Relaxed point defects in MoNa2O4 (Fd-3m)

Each is one defect in a periodic cell, named by the atoms that it adds and removes. Nearby atoms may have rearranged, and its site needn't be the most stable one. Unless it was free, the lattice is the bulk crystal's, which may come from another functional.

Tc in place of one Mo atom (Mo25Na52O104Tc, charge +1), loosely relaxed in r2SCAN+rVV10:
182
Lattice="13.5203 4.5068 0 4.5068 0 13.5203 0 -13.5203 4.5068" pbc="T T T"
Mo 10.146 1.136 1.127
O 4.602 -4.393 2.143
O 6.648 -2.349 2.141
O 9.123 0.108 2.144
Na 9.013 -2.25 2.246
O 11.17 2.163 2.154
Na 2.255 -4.51 2.251
O 2.327 -2.109 2.322
O 4.368 -0.067 2.322
O 13.418 -0.109 2.344
Na 6.767 -0.001 2.251
Na 13.503 2.184 2.265
O 11.37 -2.15 2.359
Mo 7.867 -5.628 3.375
Mo 3.359 -1.1 3.355
Mo 12.391 -1.122 3.377
O 4.365 -11.189 4.431
O 2.324 -9.147 4.432
O 11.405 -9.083 4.433
O 8.882 -6.656 4.406
O 6.846 -4.6 4.395
O 4.381 -2.119 4.376
O 13.417 -2.135 4.409
O 2.326 -0.068 4.365
O 11.369 -0.094 4.394
O 8.914 2.369 4.401
Na 9.003 -9.008 4.503
Na 2.252 -6.746 4.507
Na 11.185 -6.738 4.49
Na 4.5 -4.499 4.502
Na 13.501 -4.429 4.488
Na 6.754 -2.247 4.496
Na 9.009 0.008 4.5
Na 11.26 2.251 4.52
O 6.641 -8.914 4.609
O 4.6 -6.866 4.61
O 13.649 -6.898 4.647
O 2.148 -4.385 4.6
O 11.168 -4.407 4.604
O 9.116 -2.354 4.607
O 6.647 0.11 4.601
O 13.619 2.163 4.598
Tc 1.123 -12.392 5.631
Mo 5.624 -7.886 5.634
Mo 10.141 -3.379 5.627
Mo 5.627 1.134 5.625
Mo 14.643 1.139 5.628
O 2.112 -11.402 6.616
O 13.66 -8.876 6.623
O 2.148 -2.345 6.648
O 4.6 0.109 6.644
O 4.599 -8.914 6.66
O 6.648 -6.861 6.653
O 9.121 -4.403 6.652
O 11.165 -2.36 6.65
O 13.626 0.114 6.653
Na 4.576 -11.245 6.778
Na 11.189 -9.026 6.776
Na 2.269 -8.927 6.774
Na 9.006 -6.747 6.761
O 11.404 -6.682 6.831
O 13.445 -4.642 6.832
Na 6.759 -4.505 6.754
Na 4.506 -2.244 6.751
Na 13.514 -2.245 6.759
O 6.864 -2.149 6.846
O 8.914 -0.104 6.85
Na 11.268 0.004 6.757
Na 9.015 2.255 6.761
O 6.872 -11.168 6.86
O 8.897 -9.101 6.859
O 2.349 -6.627 6.858
O 4.404 -4.59 6.86
O 11.375 2.362 6.871
Mo 7.885 -10.134 7.886
Mo 3.381 -5.611 7.885
Mo 12.411 -5.649 7.864
Mo 7.887 -1.126 7.87
O 6.856 -9.118 8.908
O 13.444 -6.682 8.873
O 4.4 -6.641 8.904
O 11.389 -4.626 8.884
O 8.908 -2.147 8.9
O 6.858 -0.097 8.887
O 15.881 -0.082 8.912
O 13.416 2.358 8.925
Na 4.513 -8.993 9.02
Na 6.759 -6.756 9.011
Na 9.013 -4.504 9.009
Na 11.267 -2.251 9.008
Na 4.503 0.003 9.005
Na 13.524 0.002 9.011
Na 15.773 2.263 9.014
O 4.6 -11.359 9.109
Na 2.271 -11.245 9.085
Na 13.504 -9.03 9.088
O 2.154 -8.912 9.104
O 11.172 -8.909 9.108
O 9.123 -6.863 9.11
O 6.654 -4.396 9.114
O 13.624 -2.36 9.106
O 4.613 -2.345 9.12
O 11.163 0.109 9.118
Mo 10.143 -7.887 10.135
Mo 5.637 -3.37 10.139
Mo 14.65 -3.379 10.132
Mo 10.136 1.124 10.144
O 6.655 -11.371 11.157
O 9.118 -8.905 11.16
O 11.168 -6.861 11.154
O 4.614 -4.389 11.165
O 13.626 -4.405 11.151
O 15.668 -2.353 11.156
O 6.662 -2.344 11.167
Na 6.776 -0.013 11.188
O 9.108 0.1 11.171
O 11.154 2.149 11.171
Na 6.756 -9.016 11.268
Na 15.773 -9.01 11.274
Na 4.508 -6.751 11.265
Na 13.512 -6.756 11.272
Na 11.269 -4.505 11.262
Na 9.025 -2.264 11.254
Na 15.778 0.011 11.264
Na 13.519 2.255 11.274
O 4.394 -9.111 11.364
O 13.42 -9.109 11.392
O 6.866 -6.666 11.363
O 15.865 -6.654 11.378
O 8.91 -4.616 11.369
O 11.378 -2.146 11.366
O 4.431 -0.068 11.403
O 13.429 -0.102 11.365
O 15.896 2.386 11.389
Mo 3.378 -10.135 12.392
Mo 12.393 -10.138 12.409
Mo 7.889 -5.646 12.389
Mo 12.406 -1.126 12.388
Mo 16.918 3.405 12.41
O 4.411 -11.161 13.405
O 11.364 -9.119 13.43
O 8.911 -6.669 13.412
O 6.859 -4.63 13.417
O 15.88 -4.608 13.421
O 13.428 -2.152 13.409
O 4.431 -2.112 13.441
O 11.39 -0.098 13.417
Na 6.763 -11.262 13.515
Na 9.011 -9.02 13.52
Na 11.265 -6.76 13.515
Na 4.503 -4.509 13.513
Na 13.519 -4.506 13.512
Na 6.776 -2.331 13.497
Na 15.778 -2.25 13.516
Na 9.088 -0.016 13.502
Na 11.272 2.257 13.518
O 9.11 -11.373 13.631
O 6.653 -8.913 13.631
O 15.675 -8.904 13.635
O 4.612 -6.866 13.623
O 13.621 -6.863 13.629
O 11.159 -4.399 13.621
O 9.106 -2.346 13.615
O 15.675 0.116 13.621
O 13.634 2.164 13.625
O 6.618 0.142 13.654
Mo 10.134 -3.374 14.639
Mo 5.628 -7.89 14.652
Mo 14.648 -7.881 14.653
Na 4.484 -11.245 15.7
O 4.601 -8.914 15.678
O 13.627 -8.906 15.676
O 6.652 -6.871 15.678
O 15.674 -6.856 15.68
Na 11.26 -9.011 15.777
Na 9.005 -6.759 15.771
Na 15.754 -4.495 15.766
O 6.829 -11.189 15.912
O 8.882 -9.136 15.896
O 11.352 -6.653 15.872
O 13.403 -4.61 15.874
Mo 7.862 -10.156 16.919

Tc in place of one Mo atom (Mo25Na52O104Tc, charge -1, atomic moments summing to 1.9 μB), relaxed in r2SCAN+rVV10:
182
Lattice="13.5203 4.5068 0 4.5068 0 13.5203 0 -13.5203 4.5068" pbc="T T T"
Mo 10.134 1.121 1.123
O 11.156 2.14 2.145
O 4.619 -4.414 2.154
O 6.668 -2.363 2.154
O 9.112 0.1 2.154
Na 13.538 2.302 2.236
Na 2.256 -4.503 2.253
Na 9.018 -2.253 2.253
Na 6.756 -0.001 2.254
O 2.379 -2.182 2.379
O 11.37 -2.152 2.353
O 4.434 -0.128 2.378
O 13.417 -0.103 2.363
Mo 7.895 -5.634 3.382
Mo 3.39 -1.139 3.39
Mo 12.394 -1.129 3.38
O 4.434 -11.143 4.38
O 2.38 -9.088 4.382
O 11.34 -9.141 4.382
O 8.92 -6.655 4.402
O 6.872 -4.613 4.409
O 4.418 -2.165 4.417
O 13.416 -2.155 4.399
O 2.379 -0.128 4.434
O 11.369 -0.107 4.407
O 8.91 2.351 4.403
Na 6.755 -11.267 4.507
Na 9.02 -9.014 4.505
Na 2.253 -6.766 4.511
Na 11.32 -6.78 4.528
Na 13.539 -4.561 4.522
Na 4.509 -4.506 4.509
Na 6.76 -2.255 4.51
Na 9.016 -0.002 4.51
Na 11.275 2.262 4.491
O 6.669 -8.905 4.608
O 4.615 -6.855 4.612
O 13.591 -6.831 4.575
O 2.152 -4.415 4.616
O 11.156 -4.395 4.616
O 9.114 -2.355 4.608
O 6.666 0.101 4.615
O 13.626 2.138 4.62
Tc 1.127 -12.396 5.633
Mo 5.641 -7.884 5.631
Mo 10.135 -3.376 5.639
Mo 5.639 1.122 5.64
Mo 14.649 1.118 5.639
O 2.184 -11.339 6.693
Na 4.453 -11.286 6.741
Na 2.238 -9.067 6.744
Na 11.318 -8.998 6.744
O 4.621 -8.903 6.655
O 13.589 -8.947 6.689
O 6.663 -6.863 6.661
O 9.108 -4.4 6.66
O 2.149 -2.364 6.667
O 11.158 -2.349 6.66
O 4.617 0.101 6.668
O 13.62 0.094 6.66
Na 9.019 -6.765 6.761
Na 6.757 -4.509 6.762
Na 4.503 -2.255 6.757
Na 13.52 -2.263 6.758
Na 2.253 -0.001 6.754
Na 11.264 0.002 6.76
O 6.86 -11.161 6.865
O 8.913 -9.124 6.864
O 2.359 -6.669 6.869
O 11.34 -6.637 6.888
O 4.402 -4.619 6.866
O 13.396 -4.583 6.886
O 6.861 -2.151 6.871
O 8.908 -0.101 6.869
O 11.368 2.356 6.855
Mo 7.887 -10.142 7.887
Mo 3.379 -5.643 7.89
Mo 12.385 -5.626 7.899
Mo 7.886 -1.126 7.894
O 6.865 -9.115 8.911
O 4.405 -6.664 8.915
O 13.396 -6.638 8.943
O 11.358 -4.599 8.925
O 8.911 -2.15 8.916
O 6.865 -0.106 8.919
O 15.873 -0.113 8.911
O 13.418 2.357 8.899
Na 2.235 -11.287 8.964
Na 4.497 -9.027 9.005
Na 13.537 -8.998 8.959
Na 6.758 -6.762 9.015
Na 9.016 -4.507 9.015
Na 11.268 -2.256 9.013
Na 4.506 0 9.021
Na 13.519 0 9.013
Na 15.777 2.251 9.016
O 4.619 -11.376 9.125
O 2.147 -8.904 9.128
O 11.153 -8.907 9.125
O 9.107 -6.862 9.123
O 6.66 -4.408 9.115
O 4.609 -2.364 9.108
O 13.622 -2.35 9.123
O 11.167 0.101 9.113
Mo 10.135 -7.883 10.146
Mo 5.63 -3.386 10.137
Mo 14.643 -3.377 10.146
Mo 10.145 1.131 10.133
O 6.659 -11.367 11.168
O 9.113 -8.911 11.168
O 11.159 -6.862 11.173
O 4.607 -4.412 11.161
O 13.622 -4.4 11.175
O 6.653 -2.365 11.155
O 15.673 -2.355 11.167
O 9.126 0.108 11.153
O 11.173 2.153 11.156
Na 9.013 -11.265 11.263
Na 6.76 -9.013 11.264
Na 4.507 -6.759 11.27
Na 13.524 -6.762 11.266
Na 11.267 -4.505 11.266
Na 9.002 -2.24 11.277
O 4.381 -0.127 11.34
Na 6.744 0.019 11.318
Na 15.769 -0.002 11.27
Na 13.523 2.254 11.261
O 4.408 -9.114 11.372
O 13.414 -9.12 11.358
O 6.862 -6.651 11.373
O 15.883 -6.656 11.369
O 8.91 -4.604 11.371
O 11.365 -2.15 11.37
O 13.409 -0.102 11.37
O 15.864 2.341 11.357
Mo 3.381 -10.14 12.394
Mo 12.394 -10.14 12.383
Mo 7.886 -5.626 12.395
Mo 12.387 -1.127 12.394
Mo 16.891 3.368 12.384
O 4.4 -11.162 13.419
O 11.373 -9.114 13.408
O 8.91 -6.649 13.421
O 6.865 -4.602 13.415
O 15.874 -4.61 13.417
O 4.383 -2.181 13.396
O 13.412 -2.149 13.419
O 11.362 -0.106 13.415
Na 6.76 -11.266 13.521
Na 9.014 -9.009 13.521
Na 11.266 -6.757 13.523
Na 4.506 -4.501 13.526
Na 13.522 -4.508 13.526
Na 15.772 -2.258 13.519
Na 6.743 -2.201 13.54
Na 8.964 0.017 13.534
O 9.123 -11.366 13.613
O 6.658 -8.904 13.614
O 15.665 -8.912 13.613
O 4.607 -6.858 13.623
O 13.62 -6.862 13.619
O 11.168 -4.406 13.621
O 9.128 -2.366 13.628
O 6.693 0.069 13.589
O 15.665 0.093 13.623
O 13.613 2.142 13.621
Mo 5.636 -7.881 14.643
Mo 14.641 -7.891 14.64
Mo 10.147 -3.386 14.652
O 4.613 -8.904 15.66
O 13.614 -8.913 15.664
O 6.657 -6.855 15.667
O 15.66 -6.87 15.663
Na 4.522 -11.287 15.824
O 6.885 -11.141 15.844
Na 11.264 -9.013 15.771
Na 9.012 -6.764 15.78
Na 15.784 -4.52 15.786
O 8.924 -9.104 15.863
O 11.377 -6.657 15.879
O 13.423 -4.608 15.878
Mo 7.897 -10.131 16.889

Tc in place of one Mo atom (Mo25Na52O104Tc, atomic moments summing to 0.9 μB), relaxed in r2SCAN+rVV10:
182
Lattice="13.5203 4.5068 0 4.5068 0 13.5203 0 -13.5203 4.5068" pbc="T T T"
Na 6.762 2.255 -0.001
Mo 10.14 1.127 1.126
O 9.118 0.104 2.15
O 11.164 2.15 2.149
O 4.612 -4.406 2.152
O 6.658 -2.358 2.152
Na 13.52 2.244 2.246
Na 2.257 -4.51 2.254
Na 9.016 -2.253 2.251
Na 6.764 -0.002 2.256
O 2.358 -2.155 2.36
O 11.371 -2.151 2.356
O 4.409 -0.102 2.36
O 13.418 -0.104 2.355
Mo 7.885 -5.632 3.38
Mo 3.379 -1.124 3.376
Mo 12.394 -1.126 3.38
O 4.407 -11.164 4.401
O 2.355 -9.112 4.402
O 11.366 -9.115 4.401
O 8.906 -6.656 4.405
O 6.861 -4.608 4.403
O 4.401 -2.143 4.405
O 13.417 -2.148 4.405
O 2.352 -0.096 4.394
O 11.37 -0.101 4.402
O 8.911 2.36 4.403
Na 9.012 -9.013 4.504
Na 2.253 -6.757 4.509
Na 11.255 -6.757 4.515
Na 4.505 -4.502 4.508
Na 13.515 -4.497 4.515
Na 6.758 -2.251 4.509
Na 9.013 0.003 4.509
Na 11.267 2.256 4.505
O 6.656 -8.908 4.609
O 4.609 -6.861 4.611
O 2.149 -4.401 4.61
O 11.16 -4.401 4.61
O 9.114 -2.353 4.61
O 6.657 0.106 4.612
O 13.623 2.153 4.605
O 13.599 -6.84 4.671
Tc 1.126 -12.394 5.635
Mo 5.633 -7.885 5.634
Mo 10.137 -3.378 5.634
Mo 5.632 1.129 5.634
Mo 14.646 1.129 5.631
O 2.174 -11.348 6.598
O 13.599 -8.935 6.598
O 4.61 -8.909 6.657
O 6.656 -6.862 6.657
O 9.115 -4.401 6.658
O 2.149 -2.353 6.654
O 11.161 -2.355 6.657
O 4.609 0.106 6.658
O 13.622 0.106 6.655
Na 4.515 -11.265 6.752
Na 2.256 -9.003 6.753
Na 11.258 -9.015 6.752
Na 9.01 -6.757 6.762
Na 6.759 -4.506 6.761
Na 13.518 -2.252 6.76
Na 4.506 -2.25 6.762
Na 11.265 0.002 6.761
Na 9.013 2.254 6.761
O 6.865 -11.165 6.862
O 8.909 -9.114 6.862
O 2.355 -6.652 6.863
O 11.363 -6.655 6.866
O 4.404 -4.606 6.865
O 13.416 -4.605 6.867
O 6.862 -2.148 6.867
O 8.908 -0.102 6.867
O 11.37 2.357 6.861
Mo 7.887 -10.139 7.885
Mo 3.38 -5.63 7.887
Mo 12.394 -5.634 7.883
Mo 7.886 -1.126 7.891
O 6.862 -9.117 8.91
O 4.402 -6.654 8.911
O 13.421 -6.661 8.9
O 11.374 -4.613 8.913
O 8.911 -2.15 8.912
O 6.864 -0.104 8.919
O 15.877 -0.1 8.911
O 13.419 2.359 8.907
Na 2.251 -11.267 8.996
Na 4.505 -9.012 9.014
Na 13.521 -9.011 8.998
Na 6.759 -6.759 9.015
Na 9.016 -4.507 9.015
Na 11.269 -2.254 9.013
Na 4.508 0.003 9.018
Na 13.521 0.002 9.013
Na 15.776 2.255 9.012
O 4.609 -11.369 9.114
O 2.15 -8.91 9.112
O 11.165 -8.908 9.111
O 9.116 -6.864 9.117
O 6.659 -4.401 9.119
O 4.612 -2.354 9.12
O 13.625 -2.355 9.116
O 11.163 0.103 9.119
Mo 10.142 -7.886 10.138
Mo 5.635 -3.378 10.144
Mo 14.649 -3.38 10.138
Mo 10.14 1.126 10.143
O 6.655 -11.369 11.166
O 9.119 -8.91 11.162
O 11.167 -6.863 11.161
O 4.611 -4.402 11.165
O 13.625 -4.405 11.16
O 6.657 -2.355 11.17
O 15.672 -2.356 11.161
O 9.117 0.104 11.17
O 11.165 2.151 11.164
Na 2.252 -13.517 11.264
Na 6.762 -9.014 11.269
Na 4.509 -6.757 11.27
Na 13.524 -6.762 11.261
Na 11.269 -4.505 11.268
Na 9.014 -2.254 11.268
Na 6.76 0.002 11.285
Na 15.774 0.004 11.267
Na 13.522 2.254 11.263
O 4.406 -9.115 11.372
O 13.416 -9.117 11.364
O 6.865 -6.658 11.371
O 15.88 -6.655 11.365
O 8.911 -4.611 11.372
O 11.371 -2.149 11.37
O 4.408 -0.096 11.38
O 13.418 -0.103 11.369
O 15.88 2.364 11.369
Mo 3.381 -10.139 12.393
Mo 12.394 -10.139 12.391
Mo 7.889 -5.636 12.395
Mo 12.395 -1.126 12.393
Mo 16.903 3.383 12.398
O 4.402 -11.162 13.421
O 11.371 -9.116 13.415
O 8.912 -6.66 13.418
O 6.864 -4.614 13.419
O 15.876 -4.611 13.415
O 4.404 -2.153 13.414
O 13.42 -2.151 13.415
O 11.373 -0.103 13.419
Na 6.759 -11.269 13.528
Na 9.014 -9.016 13.519
Na 11.269 -6.76 13.518
Na 4.506 -4.507 13.519
Na 13.522 -4.508 13.518
Na 6.763 -2.264 13.529
Na 15.775 -2.254 13.517
Na 9.023 -0.004 13.527
O 9.115 -11.372 13.627
O 6.656 -8.913 13.627
O 15.672 -8.909 13.624
O 4.61 -6.864 13.627
O 13.626 -6.863 13.622
O 11.166 -4.405 13.624
O 9.119 -2.358 13.624
O 15.671 0.104 13.623
O 13.624 2.151 13.621
O 6.681 0.078 13.685
Mo 14.647 -7.886 14.647
Mo 10.142 -3.381 14.648
Mo 5.632 -7.889 14.65
O 4.609 -8.911 15.676
O 13.622 -8.91 15.668
O 6.655 -6.865 15.673
O 15.669 -6.864 15.674
Na 4.506 -11.267 15.79
Na 11.264 -9.012 15.772
Na 9.011 -6.763 15.776
Na 15.771 -4.507 15.774
O 6.856 -11.168 15.889
O 8.905 -9.121 15.877
O 11.368 -6.655 15.876
O 13.415 -4.609 15.876
Mo 7.884 -10.142 16.905

Tc in place of one Mo atom (Mo11Na24O48Tc, charge +1), loosely relaxed in HSE06:
84
Lattice="-9.0135 -4.5068 4.5068 -4.5068 4.5068 9.0135 -4.5068 9.0135 -4.5068" pbc="T T T"
O -6.873 6.648 -2.364
Na -4.523 6.687 -2.235
O -4.633 2.352 -0.097
O -6.632 4.401 -0.106
O -9.169 6.852 -0.089
Na -2.326 2.273 -0.02
Na -8.939 4.488 -0.017
Na -6.76 6.752 0.004
O -11.42 4.657 0.147
O -4.383 6.649 0.106
O -6.874 9.123 0.112
Mo -7.894 1.125 1.135
Tc -12.395 5.631 1.125
Mo -7.885 10.137 1.129
O -8.909 0.111 2.15
O -4.378 4.615 2.132
O -13.366 4.652 2.103
O -11.417 6.605 2.1
O -8.901 9.126 2.145
O -6.885 2.138 2.15
Na -2.339 -0.019 2.273
Na -4.514 2.253 2.258
O -2.102 2.334 2.332
O -11.179 2.409 2.341
O -9.165 4.434 2.334
Na -6.754 4.503 2.258
Na -8.938 6.779 2.272
O -4.662 -0.13 2.384
O -6.625 6.868 2.352
Mo -5.667 -1.144 3.399
Mo -10.159 3.413 3.36
Mo -5.622 7.875 3.377
O -6.686 -0.145 4.426
O -9.143 2.413 4.377
O -11.185 4.433 4.355
O -13.607 6.852 4.351
O -6.647 8.871 4.397
O -9.103 11.415 4.415
Na -9.035 0.086 4.485
Na -6.762 2.263 4.506
Na -4.505 4.502 4.499
Na -9.005 9.011 4.515
O -11.37 0.111 4.612
O -4.391 2.134 4.625
Na -13.537 4.488 4.579
O -6.871 4.623 4.622
O -8.902 6.642 4.619
Na -11.246 6.78 4.588
O -11.375 9.127 4.619
O -8.865 -2.406 4.662
Mo -12.385 1.125 5.627
Mo -7.885 5.632 5.636
Mo -12.39 10.138 5.635
O -11.369 2.138 6.636
O -15.884 6.647 6.646
O -13.407 9.123 6.646
O -8.898 4.622 6.65
O -6.869 6.642 6.652
O -9.094 -0.145 6.834
Na -6.741 0.083 6.779
Na -9.013 2.263 6.758
Na -11.263 4.502 6.767
Na -13.516 6.753 6.759
Na -6.765 9.016 6.757
O -6.632 2.407 6.888
O -13.628 4.401 6.887
O -4.588 4.426 6.908
O -11.168 6.868 6.897
O -9.123 8.872 6.874
Mo -10.12 -1.143 7.855
Mo -5.615 3.409 7.905
Mo -10.142 7.876 7.899
O -11.136 -0.13 8.86
O -13.618 2.35 8.885
O -6.611 4.425 8.933
Na -11.262 2.253 9.005
Na -9.021 4.503 9.015
Na -15.754 6.679 8.995
O -8.894 2.135 9.13
O -11.389 4.615 9.142
O -13.415 6.649 9.136
Na -11.248 -0.019 11.182
Na -13.541 2.273 11.19
O -11.19 2.335 11.417

Tc in place of one Mo atom (Mo11Na24O48Tc, atomic moments summing to 0.9 μB), loosely relaxed in HSE06:
84
Lattice="-9.0135 -4.5068 4.5068 -4.5068 4.5068 9.0135 -4.5068 9.0135 -4.5068" pbc="T T T"
O -6.868 6.643 -2.366
Na -4.504 6.752 -2.259
O -4.622 2.368 -0.114
O -6.644 4.395 -0.115
O -9.12 6.878 -0.117
Na -2.26 2.257 0.011
Na -9.002 4.504 0.008
Na -6.754 6.762 0.001
O -4.388 6.648 0.113
O -6.868 9.13 0.114
O -11.356 4.599 0.175
Mo -7.883 1.124 1.132
Tc -12.391 5.633 1.132
Mo -7.88 10.141 1.131
O -8.895 0.112 2.149
O -6.871 2.14 2.143
O -13.427 4.599 2.087
O -4.389 4.623 2.143
O -11.355 6.668 2.086
O -8.893 9.127 2.142
Na -2.261 -0.001 2.249
Na -9.001 6.763 2.247
Na -11.263 -0.002 2.256
Na -4.508 2.255 2.258
Na -6.754 4.508 2.258
O -4.624 -0.114 2.366
O -11.148 2.364 2.372
O -2.145 2.372 2.374
O -9.118 4.396 2.372
O -6.641 6.874 2.368
Mo -5.634 -1.125 3.384
Mo -10.14 3.386 3.378
Mo -5.63 7.889 3.381
O -6.645 -0.105 4.393
O -9.128 2.377 4.398
O -11.157 4.403 4.385
O -13.626 6.871 4.384
O -6.645 8.901 4.393
O -9.127 11.378 4.39
Na -9.014 0.013 4.517
Na -6.758 2.259 4.508
Na -13.516 4.509 4.495
Na -4.5 4.51 4.515
Na -11.265 6.761 4.492
Na -9.011 9.012 4.507
O -11.377 0.114 4.624
O -4.389 2.141 4.628
O -6.866 4.623 4.627
O -8.894 6.646 4.62
O -11.378 9.126 4.619
O -8.918 -2.345 4.683
Mo -12.39 1.129 5.635
Mo -7.883 5.636 5.636
Mo -12.39 10.137 5.637
O -11.378 2.142 6.649
O -8.898 4.623 6.647
O -15.882 6.647 6.652
O -6.871 6.647 6.653
O -13.403 9.125 6.652
Na -6.755 0.013 6.755
Na -9.011 2.259 6.766
Na -11.266 4.51 6.758
Na -13.516 6.759 6.757
Na -15.771 9.015 6.779
O -9.127 -0.103 6.88
O -6.642 2.377 6.873
O -13.632 4.395 6.873
O -4.612 4.403 6.885
O -11.152 6.877 6.871
O -9.123 8.9 6.873
Mo -10.138 -1.125 7.886
Mo -5.63 3.387 7.892
Mo -10.139 7.888 7.885
O -11.147 -0.115 8.908
O -13.631 2.372 8.904
O -6.65 4.396 8.899
Na -11.264 2.251 9.021
Na -9.014 4.507 9.014
Na -15.768 6.753 9.022
O -8.896 2.139 9.133
O -11.377 4.617 9.133
O -13.402 6.642 9.131
Na -13.517 2.255 11.285
O -11.158 2.364 11.392

Tc in place of one Mo atom (Mo11Na24O48Tc, charge -1, atomic moments summing to 1.9 μB), loosely relaxed in HSE06:
84
Lattice="-9.0135 -4.5068 4.5068 -4.5068 4.5068 9.0135 -4.5068 9.0135 -4.5068" pbc="T T T"
O -6.87 6.64 -2.369
Na -4.487 6.813 -2.274
Na -6.709 9.031 -2.271
O -4.617 2.376 -0.124
O -6.651 4.394 -0.12
O -9.092 6.895 -0.138
Na -2.199 2.232 0.023
Na -9.065 4.527 0.016
Na -6.754 6.771 -0.01
O -11.341 4.582 0.076
O -4.395 6.64 0.125
O -6.873 9.128 0.12
Mo -7.877 1.124 1.122
Tc -12.393 5.631 1.127
Mo -7.887 10.139 1.129
O -8.89 0.113 2.131
O -6.863 2.139 2.134
O -4.403 4.62 2.148
O -8.896 9.124 2.14
Na -6.764 4.508 2.25
O -13.444 4.582 2.179
O -11.342 6.681 2.178
Na -9.068 6.74 2.231
Na -11.285 8.963 2.235
Na -11.258 -0.008 2.262
Na -4.503 2.25 2.254
O -4.6 -0.103 2.355
O -11.132 2.332 2.388
O -2.172 2.393 2.393
O -9.096 4.365 2.389
O -6.658 6.879 2.371
Mo -5.618 -1.118 3.369
Mo -10.132 3.366 3.387
Mo -5.643 7.894 3.38
O -6.619 -0.084 4.367
O -9.12 2.346 4.4
O -11.131 4.365 4.424
O -13.658 6.895 4.427
O -6.65 8.913 4.393
O -9.149 11.351 4.371
Na -8.992 -0.052 4.528
Na -6.76 2.25 4.509
Na -13.504 4.527 4.455
Na -4.505 4.506 4.512
Na -11.289 6.74 4.452
Na -9.024 9.009 4.497
O -8.936 -2.329 4.584
O -11.389 0.113 4.63
O -4.394 2.141 4.621
O -6.872 4.617 4.618
O -8.895 6.645 4.626
O -11.38 9.125 4.624
Mo -12.397 1.124 5.643
Mo -7.886 5.629 5.634
Mo -12.392 10.139 5.633
O -8.902 4.617 6.648
O -6.877 6.645 6.643
O -13.4 9.128 6.648
O -11.386 2.14 6.657
O -15.889 6.64 6.65
Na -9.011 2.25 6.76
O -4.645 4.371 6.842
Na -11.27 4.508 6.756
Na -13.53 6.771 6.766
Na -15.791 9.031 6.811
O -9.153 -0.084 6.901
O -6.656 2.35 6.865
O -13.64 4.393 6.869
O -11.149 6.879 6.862
O -9.127 8.912 6.87
Mo -10.151 -1.117 7.902
Mo -5.642 3.369 7.877
Mo -10.14 7.894 7.878
O -11.165 -0.103 8.92
O -13.644 2.377 8.903
O -6.677 4.371 8.875
Na -11.266 2.25 9.017
Na -9.008 4.506 9.015
Na -15.794 6.812 9.033
O -8.899 2.141 9.126
O -11.372 4.62 9.117
O -13.395 6.64 9.125
Na -13.497 2.232 11.321
O -11.127 2.393 11.348
